Relaxed structures from a DFT study of atomic H adsorbed on Mo(110) precovered with 7.1 NH per nm²

They can include metastable forms and reference structures, such as a clean host or a free molecule. Learned potentials proposed many of the starting structures, and made any amorphous part.

A slab (H8Mo64N8), relaxed in rev-vdW-DF2 with the first 32 atoms held:
80
Lattice="10.9074 0 0 -3.6358 10.2836 0 0 0 22.5" pbc="T T F"
Mo 0 0 6
Mo 2.727 0 6
Mo 5.454 0 6
Mo 8.181 0 6
Mo -0.909 2.571 6
Mo 1.818 2.571 6
Mo 4.545 2.571 6
Mo 7.272 2.571 6
Mo -1.818 5.142 6
Mo 0.909 5.142 6
Mo 3.636 5.142 6
Mo 6.363 5.142 6
Mo -2.727 7.713 6
Mo 0 7.713 6
Mo 2.727 7.713 6
Mo 5.454 7.713 6
Mo 0.909 1.285 8.226
Mo 3.636 1.285 8.226
Mo 6.363 1.285 8.226
Mo 9.089 1.285 8.226
Mo 0 3.856 8.226
Mo 2.727 3.856 8.226
Mo 5.454 3.856 8.226
Mo 8.181 3.856 8.226
Mo -0.909 6.427 8.226
Mo 1.818 6.427 8.226
Mo 4.545 6.427 8.226
Mo 7.272 6.427 8.226
Mo -1.818 8.998 8.226
Mo 0.909 8.998 8.226
Mo 3.636 8.998 8.226
Mo 6.363 8.998 8.226
Mo 8.15 0.072 10.437
Mo 1.833 2.522 10.446
Mo 7.241 2.643 10.437
Mo 0.924 5.093 10.445
Mo 6.332 5.214 10.437
Mo 0.015 7.663 10.445
Mo 5.423 7.785 10.437
Mo -0.894 10.234 10.445
Mo -0.001 0.005 10.504
Mo 5.444 0.006 10.473
Mo -0.91 2.576 10.504
Mo 4.535 2.577 10.473
Mo -1.819 5.147 10.504
Mo 3.626 5.148 10.473
Mo -2.728 7.718 10.504
Mo 2.717 7.719 10.473
Mo 3.705 0.862 12.697
Mo 0.941 1.164 12.739
Mo 8.992 1.438 12.666
Mo 6.32 1.633 12.676
Mo 2.797 3.433 12.697
Mo 0.032 3.735 12.739
Mo 8.084 4.008 12.666
Mo 5.411 4.204 12.676
Mo 1.888 6.004 12.697
Mo -0.877 6.306 12.739
Mo 7.174 6.58 12.666
Mo 4.502 6.775 12.676
Mo 0.979 8.575 12.697
Mo -1.786 8.877 12.739
Mo 6.266 9.15 12.666
Mo 3.594 9.346 12.676
N 4.564 2.543 13.687
N 3.655 5.114 13.687
N 2.746 7.685 13.687
N 1.837 10.256 13.687
N -0.438 2.104 13.945
N -1.346 4.675 13.945
N -2.256 7.246 13.945
N -3.164 9.816 13.945
H 4.576 2.551 14.718
H 3.667 5.122 14.718
H 2.758 7.693 14.718
H 1.85 10.264 14.718
H -0.56 2.151 14.962
H -1.47 4.722 14.962
H -2.379 7.293 14.962
H -3.287 9.864 14.962

A slab (H8Mo64N8), relaxed in rev-vdW-DF2 with the first 32 atoms held:
80
Lattice="10.9074 0 0 -3.6358 10.2836 0 0 0 22.5" pbc="T T F"
Mo 0 0 6
Mo 2.727 0 6
Mo 5.454 0 6
Mo 8.181 0 6
Mo -0.909 2.571 6
Mo 1.818 2.571 6
Mo 4.545 2.571 6
Mo 7.272 2.571 6
Mo -1.818 5.142 6
Mo 0.909 5.142 6
Mo 3.636 5.142 6
Mo 6.363 5.142 6
Mo -2.727 7.713 6
Mo 0 7.713 6
Mo 2.727 7.713 6
Mo 5.454 7.713 6
Mo 0.909 1.285 8.226
Mo 3.636 1.285 8.226
Mo 6.363 1.285 8.226
Mo 9.089 1.285 8.226
Mo 0 3.856 8.226
Mo 2.727 3.856 8.226
Mo 5.454 3.856 8.226
Mo 8.181 3.856 8.226
Mo -0.909 6.427 8.226
Mo 1.818 6.427 8.226
Mo 4.545 6.427 8.226
Mo 7.272 6.427 8.226
Mo -1.818 8.998 8.226
Mo 0.909 8.998 8.226
Mo 3.636 8.998 8.226
Mo 6.363 8.998 8.226
Mo 10.881 0.018 10.398
Mo -0.897 2.56 10.371
Mo 2.726 7.729 10.391
Mo 4.573 10.282 10.43
Mo 2.703 0 10.467
Mo 5.464 0.006 10.457
Mo 1.809 2.557 10.482
Mo 4.52 2.58 10.52
Mo 7.259 2.578 10.481
Mo 0.891 5.136 10.456
Mo 3.629 5.141 10.476
Mo 9.083 5.134 10.454
Mo 6.342 5.171 10.508
Mo -0.016 7.72 10.486
Mo 5.46 7.735 10.49
Mo 8.173 7.73 10.484
Mo 9.187 1.339 12.616
Mo 8.257 3.801 12.607
Mo -0.096 3.868 12.63
Mo 1.825 6.536 12.601
Mo 3.457 8.936 12.634
Mo -1.95 9.062 12.599
Mo 6.474 1.217 12.651
Mo 0.941 1.329 12.661
Mo 3.745 1.353 12.708
Mo 7.252 6.326 12.717
Mo -0.914 6.434 12.716
Mo 4.411 6.43 12.725
Mo 0.85 9.008 12.67
Mo 6.295 8.979 12.718
Mo 5.473 3.829 12.808
Mo 2.64 4.005 12.789
N 4.605 10.21 13.812
N 2.308 2.226 13.936
N 0.912 5.181 13.871
N 5.914 7.347 13.935
N -0.604 8.146 13.905
N 5.214 2.103 13.996
N 7.019 4.677 13.975
N 4.123 4.807 14.034
H 4.587 10.23 14.839
H 0.889 5.22 14.897
H -0.55 8.118 14.929
H 5.177 2.094 15.022
H 2.278 2.262 14.962
H 7.012 4.711 15
H 5.821 7.329 14.957
H 4.111 4.846 15.061

A slab (H8Mo64N8), relaxed in rev-vdW-DF2 with the first 32 atoms held:
80
Lattice="10.9074 0 0 -3.6358 10.2836 0 0 0 22.5" pbc="T T F"
Mo 0 0 6
Mo 2.727 0 6
Mo 5.454 0 6
Mo 8.181 0 6
Mo -0.909 2.571 6
Mo 1.818 2.571 6
Mo 4.545 2.571 6
Mo 7.272 2.571 6
Mo -1.818 5.142 6
Mo 0.909 5.142 6
Mo 3.636 5.142 6
Mo 6.363 5.142 6
Mo -2.727 7.713 6
Mo 0 7.713 6
Mo 2.727 7.713 6
Mo 5.454 7.713 6
Mo 0.909 1.285 8.226
Mo 3.636 1.285 8.226
Mo 6.363 1.285 8.226
Mo 9.089 1.285 8.226
Mo 0 3.856 8.226
Mo 2.727 3.856 8.226
Mo 5.454 3.856 8.226
Mo 8.181 3.856 8.226
Mo -0.909 6.427 8.226
Mo 1.818 6.427 8.226
Mo 4.545 6.427 8.226
Mo 7.272 6.427 8.226
Mo -1.818 8.998 8.226
Mo 0.909 8.998 8.226
Mo 3.636 8.998 8.226
Mo 6.363 8.998 8.226
Mo 4.558 2.564 10.427
Mo 9.968 2.578 10.397
Mo -1.801 5.139 10.43
Mo 0.918 5.144 10.448
Mo 2.727 7.739 10.403
Mo 1.801 10.267 10.435
Mo 8.154 0.021 10.512
Mo 10.9 0.004 10.482
Mo 1.819 2.573 10.484
Mo 7.26 2.58 10.467
Mo 3.661 5.127 10.489
Mo 6.386 5.109 10.474
Mo -2.694 7.689 10.465
Mo -0.015 7.693 10.468
Mo 5.476 7.701 10.484
Mo -0.89 10.269 10.478
Mo 0.767 1.31 12.602
Mo -0.039 3.78 12.642
Mo 2.75 3.866 12.619
Mo 8.339 3.923 12.648
Mo 1.991 6.487 12.614
Mo 4.557 6.456 12.604
Mo 6.375 8.997 12.644
Mo 6.089 1.189 12.675
Mo 3.515 1.313 12.651
Mo 9.007 1.312 12.723
Mo 5.502 3.794 12.709
Mo -0.768 6.376 12.721
Mo 7.401 6.446 12.723
Mo 0.985 8.913 12.727
Mo -1.805 8.961 12.788
Mo 3.68 8.979 12.758
N 7.229 2.583 13.788
N 1.027 5.102 13.811
N 2.102 0.461 13.926
N 5.873 5.503 13.891
N -0.407 7.992 13.995
N 7.609 8.09 14.009
N 2.284 9.884 14.036
N 5.112 9.941 13.956
H 7.256 2.584 14.817
H 1.053 5.103 14.837
H 5.917 5.514 14.916
H 2.14 0.479 14.951
H -0.38 7.916 15.019
H 7.573 8.096 15.037
H 5.058 9.972 14.981
H 2.301 9.898 15.063

A slab (H8Mo64N8), relaxed in rev-vdW-DF2 with the first 32 atoms held:
80
Lattice="10.9074 0 0 -3.6358 10.2836 0 0 0 22.5" pbc="T T F"
Mo 0 0 6
Mo 2.727 0 6
Mo 5.454 0 6
Mo 8.181 0 6
Mo -0.909 2.571 6
Mo 1.818 2.571 6
Mo 4.545 2.571 6
Mo 7.272 2.571 6
Mo -1.818 5.142 6
Mo 0.909 5.142 6
Mo 3.636 5.142 6
Mo 6.363 5.142 6
Mo -2.727 7.713 6
Mo 0 7.713 6
Mo 2.727 7.713 6
Mo 5.454 7.713 6
Mo 0.909 1.285 8.226
Mo 3.636 1.285 8.226
Mo 6.363 1.285 8.226
Mo 9.089 1.285 8.226
Mo 0 3.856 8.226
Mo 2.727 3.856 8.226
Mo 5.454 3.856 8.226
Mo 8.181 3.856 8.226
Mo -0.909 6.427 8.226
Mo 1.818 6.427 8.226
Mo 4.545 6.427 8.226
Mo 7.272 6.427 8.226
Mo -1.818 8.998 8.226
Mo 0.909 8.998 8.226
Mo 3.636 8.998 8.226
Mo 6.363 8.998 8.226
Mo 5.46 0.009 10.396
Mo 4.574 2.548 10.411
Mo 9.969 2.594 10.41
Mo 9.082 5.133 10.396
Mo -2.71 7.705 10.448
Mo 2.709 7.72 10.448
Mo 0.012 0.002 10.519
Mo 2.739 0.007 10.463
Mo 8.169 0.028 10.474
Mo 1.818 2.571 10.494
Mo 7.272 2.571 10.463
Mo 0.896 5.135 10.464
Mo 3.624 5.14 10.519
Mo 6.373 5.114 10.474
Mo 0 7.713 10.451
Mo 5.453 7.713 10.504
Mo 6.178 1.221 12.627
Mo 0.785 1.33 12.613
Mo 2.85 3.813 12.613
Mo 8.365 3.92 12.627
Mo -0.937 6.366 12.593
Mo 4.559 6.413 12.647
Mo 6.347 9.013 12.647
Mo 0.936 9.06 12.593
Mo 3.584 1.254 12.676
Mo 9.014 1.309 12.726
Mo 5.529 3.834 12.726
Mo 0.051 3.888 12.677
Mo 7.337 6.464 12.733
Mo 3.57 8.963 12.733
Mo 1.789 6.504 12.787
Mo -1.789 8.922 12.787
N 7.266 2.574 13.788
N 2.113 0.443 13.928
N 1.52 4.701 13.928
N 5.891 5.496 13.945
N -0.002 7.715 13.862
N 5.015 9.932 13.946
N 3.314 7.316 14.02
N 7.592 8.111 14.02
H 7.266 2.574 14.816
H 0 7.714 14.889
H 2.126 0.453 14.954
H 1.506 4.691 14.954
H 5.922 5.509 14.971
H 3.367 7.3 15.046
H 7.54 8.125 15.047
H 4.984 9.918 14.972

A slab (H9Mo64N8), relaxed in rev-vdW-DF2 with the first 32 atoms held:
81
Lattice="10.9074 0 0 -3.6358 10.2836 0 0 0 22.5" pbc="T T F"
Mo 0 0 6
Mo 2.727 0 6
Mo 5.454 0 6
Mo 8.181 0 6
Mo -0.909 2.571 6
Mo 1.818 2.571 6
Mo 4.545 2.571 6
Mo 7.272 2.571 6
Mo -1.818 5.142 6
Mo 0.909 5.142 6
Mo 3.636 5.142 6
Mo 6.363 5.142 6
Mo -2.727 7.713 6
Mo 0 7.713 6
Mo 2.727 7.713 6
Mo 5.454 7.713 6
Mo 0.909 1.285 8.226
Mo 3.636 1.285 8.226
Mo 6.363 1.285 8.226
Mo 9.089 1.285 8.226
Mo 0 3.856 8.226
Mo 2.727 3.856 8.226
Mo 5.454 3.856 8.226
Mo 8.181 3.856 8.226
Mo -0.909 6.427 8.226
Mo 1.818 6.427 8.226
Mo 4.545 6.427 8.226
Mo 7.272 6.427 8.226
Mo -1.818 8.998 8.226
Mo 0.909 8.998 8.226
Mo 3.636 8.998 8.226
Mo 6.363 8.998 8.226
Mo 8.153 0.022 10.406
Mo 7.279 2.563 10.369
Mo -0.003 7.728 10.394
Mo 1.842 10.282 10.43
Mo 2.738 0.006 10.454
Mo 1.792 2.58 10.519
Mo 4.531 2.579 10.48
Mo 9.99 2.557 10.48
Mo 0.898 5.141 10.474
Mo 6.353 5.135 10.451
Mo 9.07 5.136 10.457
Mo 3.613 5.172 10.507
Mo 2.733 7.733 10.483
Mo 5.45 7.727 10.481
Mo 8.162 7.724 10.488
Mo 7.251 10.281 10.467
Mo 6.432 1.36 12.614
Mo 5.52 3.81 12.607
Mo 8.075 3.875 12.627
Mo -0.902 6.537 12.602
Mo 0.732 8.95 12.632
Mo 6.241 9.049 12.601
Mo 3.733 1.218 12.652
Mo 1.016 1.347 12.706
Mo 9.112 1.36 12.674
Mo 4.52 6.332 12.717
Mo 1.692 6.447 12.736
Mo 7.265 6.44 12.716
Mo -1.879 9.011 12.677
Mo 3.544 8.973 12.736
Mo 2.736 3.834 12.806
Mo -0.101 3.993 12.796
H 5 9.932 13.784
N 1.861 10.231 13.821
N -0.399 2.229 13.948
N -1.819 5.178 13.871
N 7.582 8.142 13.915
N 2.48 2.112 13.995
N 4.282 4.683 13.974
N 1.382 4.814 14.027
N 3.176 7.329 13.956
H 1.836 10.256 14.847
H -1.846 5.222 14.897
H 7.623 8.113 14.939
H 2.435 2.102 15.021
H -0.421 2.244 14.974
H 4.272 4.719 14.999
H 3.126 7.3 14.982
H 1.367 4.863 15.053

A slab (H9Mo64N8), relaxed in rev-vdW-DF2 with the first 32 atoms held:
81
Lattice="10.9074 0 0 -3.6358 10.2836 0 0 0 22.5" pbc="T T F"
Mo 0 0 6
Mo 2.727 0 6
Mo 5.454 0 6
Mo 8.181 0 6
Mo -0.909 2.571 6
Mo 1.818 2.571 6
Mo 4.545 2.571 6
Mo 7.272 2.571 6
Mo -1.818 5.142 6
Mo 0.909 5.142 6
Mo 3.636 5.142 6
Mo 6.363 5.142 6
Mo -2.727 7.713 6
Mo 0 7.713 6
Mo 2.727 7.713 6
Mo 5.454 7.713 6
Mo 0.909 1.285 8.226
Mo 3.636 1.285 8.226
Mo 6.363 1.285 8.226
Mo 9.089 1.285 8.226
Mo 0 3.856 8.226
Mo 2.727 3.856 8.226
Mo 5.454 3.856 8.226
Mo 8.181 3.856 8.226
Mo -0.909 6.427 8.226
Mo 1.818 6.427 8.226
Mo 4.545 6.427 8.226
Mo 7.272 6.427 8.226
Mo -1.818 8.998 8.226
Mo 0.909 8.998 8.226
Mo 3.636 8.998 8.226
Mo 6.363 8.998 8.226
Mo 7.269 2.581 10.39
Mo -1.799 5.132 10.425
Mo 0.883 5.17 10.409
Mo 0.009 7.702 10.376
Mo -0.916 10.281 10.448
Mo 8.173 0 10.476
Mo 10.884 0.035 10.508
Mo -0.904 2.596 10.49
Mo 1.81 2.593 10.483
Mo 4.527 2.575 10.485
Mo 3.611 5.143 10.47
Mo 6.377 5.144 10.453
Mo 2.722 7.694 10.49
Mo 5.431 7.721 10.516
Mo 8.165 7.718 10.474
Mo 1.803 10.282 10.462
Mo 6.36 1.378 12.606
Mo 7.996 3.781 12.635
Mo 2.603 3.918 12.607
Mo 7.406 6.352 12.646
Mo -0.804 6.543 12.629
Mo -1.767 8.974 12.59
Mo 0.78 9.007 12.644
Mo 0.882 1.202 12.719
Mo 3.623 1.286 12.723
Mo 8.946 1.282 12.724
Mo -0.074 3.857 12.705
Mo 5.402 3.861 12.66
Mo 1.893 6.458 12.695
Mo 4.679 6.491 12.711
Mo 6.375 8.978 12.804
Mo 3.548 9.138 12.788
N -1.782 5.092 13.784
N 5.436 0.049 13.878
N -0.468 2.227 13.926
N 3.955 2.996 13.906
H 0.588 7.276 13.855
N 3.286 7.363 13.945
N 6.156 7.25 13.995
N -2.995 9.834 13.975
N 5.028 9.948 14.037
H -1.784 5.103 14.812
H 5.435 0.07 14.905
H -0.561 2.217 14.948
H 4.021 2.972 14.93
H 6.118 7.249 15.02
H 3.237 7.414 14.969
H -2.998 9.864 14.999
H 5.012 9.981 15.064

A slab (H9Mo64N8), relaxed in rev-vdW-DF2 with the first 32 atoms held:
81
Lattice="10.9074 0 0 -3.6358 10.2836 0 0 0 22.5" pbc="T T F"
Mo 0 0 6
Mo 2.727 0 6
Mo 5.454 0 6
Mo 8.181 0 6
Mo -0.909 2.571 6
Mo 1.818 2.571 6
Mo 4.545 2.571 6
Mo 7.272 2.571 6
Mo -1.818 5.142 6
Mo 0.909 5.142 6
Mo 3.636 5.142 6
Mo 6.363 5.142 6
Mo -2.727 7.713 6
Mo 0 7.713 6
Mo 2.727 7.713 6
Mo 5.454 7.713 6
Mo 0.909 1.285 8.226
Mo 3.636 1.285 8.226
Mo 6.363 1.285 8.226
Mo 9.089 1.285 8.226
Mo 0 3.856 8.226
Mo 2.727 3.856 8.226
Mo 5.454 3.856 8.226
Mo 8.181 3.856 8.226
Mo -0.909 6.427 8.226
Mo 1.818 6.427 8.226
Mo 4.545 6.427 8.226
Mo 7.272 6.427 8.226
Mo -1.818 8.998 8.226
Mo 0.909 8.998 8.226
Mo 3.636 8.998 8.226
Mo 6.363 8.998 8.226
Mo -0.003 0.008 10.389
Mo -0.881 2.567 10.438
Mo 1.816 2.558 10.416
Mo 4.507 2.602 10.422
Mo 3.65 5.131 10.385
Mo 5.446 7.726 10.44
Mo 2.723 0.023 10.496
Mo 5.441 0.027 10.483
Mo 8.164 0.007 10.481
Mo 7.259 2.576 10.477
Mo 0.905 5.13 10.475
Mo 6.338 5.145 10.492
Mo 9.057 5.15 10.497
Mo -0.017 7.73 10.524
Mo 2.723 7.712 10.453
Mo 8.169 7.712 10.473
Mo 0.721 1.217 12.636
Mo 6.223 1.338 12.609
Mo 0.081 3.822 12.638
Mo 8.291 3.857 12.636
Mo 2.799 3.96 12.644
Mo 1.862 6.431 12.595
Mo 6.345 9.052 12.604
Mo 3.548 1.293 12.711
Mo 9.03 1.275 12.665
Mo 5.526 3.895 12.716
Mo 4.429 6.449 12.666
Mo 0.881 8.944 12.727
Mo -1.985 9.006 12.716
Mo 3.613 9.008 12.73
Mo -0.865 6.423 12.762
Mo 7.216 6.524 12.794
N 1.794 2.543 13.808
H -1.164 4.668 13.832
N 7.579 0.436 13.917
N 6.99 4.742 13.941
N 5.513 7.717 13.919
N -0.479 9.946 13.927
N 4.135 4.837 13.986
N 0.629 7.295 13.964
N -2.209 7.351 14.021
H 1.774 2.547 14.835
H 7.642 0.418 14.941
H 5.528 7.738 14.945
H -0.576 9.937 14.949
H 6.991 4.758 14.968
H 4.149 4.865 15.013
H 0.594 7.31 14.988
H -2.193 7.397 15.047

A slab (H8Mo64N8), relaxed in rev-vdW-DF2 with the first 32 atoms held:
80
Lattice="10.9074 0 0 -3.6358 10.2836 0 0 0 22.5" pbc="T T F"
Mo 0 0 6
Mo 2.727 0 6
Mo 5.454 0 6
Mo 8.181 0 6
Mo -0.909 2.571 6
Mo 1.818 2.571 6
Mo 4.545 2.571 6
Mo 7.272 2.571 6
Mo -1.818 5.142 6
Mo 0.909 5.142 6
Mo 3.636 5.142 6
Mo 6.363 5.142 6
Mo -2.727 7.713 6
Mo 0 7.713 6
Mo 2.727 7.713 6
Mo 5.454 7.713 6
Mo 0.909 1.285 8.226
Mo 3.636 1.285 8.226
Mo 6.363 1.285 8.226
Mo 9.089 1.285 8.226
Mo 0 3.856 8.226
Mo 2.727 3.856 8.226
Mo 5.454 3.856 8.226
Mo 8.181 3.856 8.226
Mo -0.909 6.427 8.226
Mo 1.818 6.427 8.226
Mo 4.545 6.427 8.226
Mo 7.272 6.427 8.226
Mo -1.818 8.998 8.226
Mo 0.909 8.998 8.226
Mo 3.636 8.998 8.226
Mo 6.363 8.998 8.226
Mo 5.482 -0.001 10.43
Mo 8.155 0.019 10.398
Mo 7.284 2.56 10.371
Mo -0.002 7.729 10.392
Mo 2.738 0.006 10.457
Mo 10.884 0 10.468
Mo 1.794 2.58 10.52
Mo 4.532 2.578 10.482
Mo 9.991 2.557 10.483
Mo 0.902 5.141 10.476
Mo 6.356 5.134 10.455
Mo 9.072 5.135 10.457
Mo 3.615 5.171 10.508
Mo 2.734 7.736 10.491
Mo 5.446 7.73 10.485
Mo 8.165 7.719 10.487
Mo 6.462 1.34 12.617
Mo 5.531 3.802 12.608
Mo 8.087 3.871 12.631
Mo -0.903 6.534 12.602
Mo 0.729 8.936 12.633
Mo 6.231 9.062 12.599
Mo 3.749 1.217 12.653
Mo 9.123 1.332 12.662
Mo 1.019 1.353 12.709
Mo 4.525 6.327 12.718
Mo 1.685 6.428 12.726
Mo 7.266 6.437 12.719
Mo -1.877 9.009 12.672
Mo 3.567 8.978 12.717
Mo 2.746 3.829 12.809
Mo -0.086 4.003 12.791
N 1.881 10.21 13.81
N -0.417 2.226 13.939
N -1.809 5.176 13.874
N 3.185 7.347 13.937
N 7.576 8.149 13.908
N 2.489 2.103 13.997
N 4.293 4.679 13.977
N 1.397 4.807 14.037
H 1.863 10.232 14.836
H -1.831 5.217 14.899
H 7.624 8.122 14.933
H 2.448 2.095 15.023
H -0.449 2.263 14.965
H 4.285 4.715 15.001
H 3.092 7.326 14.96
H 1.387 4.847 15.064
